Crystal record: LiLaSnP2 (Pmmm)

LiLaSnP2 was built from LiLaPbP2 (Pmmm; itself a randomly generated crystal) by replacing Pb by Sn.

We optimised the atoms and lattice with plane-wave PBE in VASP, keeping the symmetry. For comparison we relaxed it with the machine-learned potential SevenNet-0.

Computing times, on virtual CPUs of a shared server
Method | k-points | One run
PBE (VASP) | 9×9×6 | 4.3 min on 1 CPU
SevenNet-0 | n/a | under 1 s on 1 CPU
One run is the wall time to compute the 5-atom cell from scratch, at fixed geometry with those k-points, plus any analysis of its bands, orbitals and charges, which differs between methods.

The density of states is a broadened average over interpolated bands, and can be 20% or more from the value at the Fermi level itself. The formation energy's elemental references include orthorhombic P. The k-mesh alone can make changes of about 3% in the density of states, so its trend here is hardly resolved.

The crystal is orthorhombic (Pmmm). Its primitive cell in POSCAR format:
LiLaSnP2
1.0
4.0817 0 0
0 0 -4.11
0 6.3532 0
Li P La Sn
1 2 1 1
Direct
0.5 0.5 0
0 0.5 0.681
0 0.5 0.319
0.5 0 0.5
0 0 0

At 0 K, SevenNet-0 finds it unstable, with imaginary vibration at the zone centre (down to 74i cm⁻¹).

Property | Method and value
Formation energy (eV/atom) | PBE gives −0.758, SevenNet-0 gives −0.736
Volume per atom (Å³) | PBE gives 21.32, SevenNet-0 gives 21.80
Density of states at E_F (states/eV per atom) | PBE gives 0.30

It has no band gap in PBE.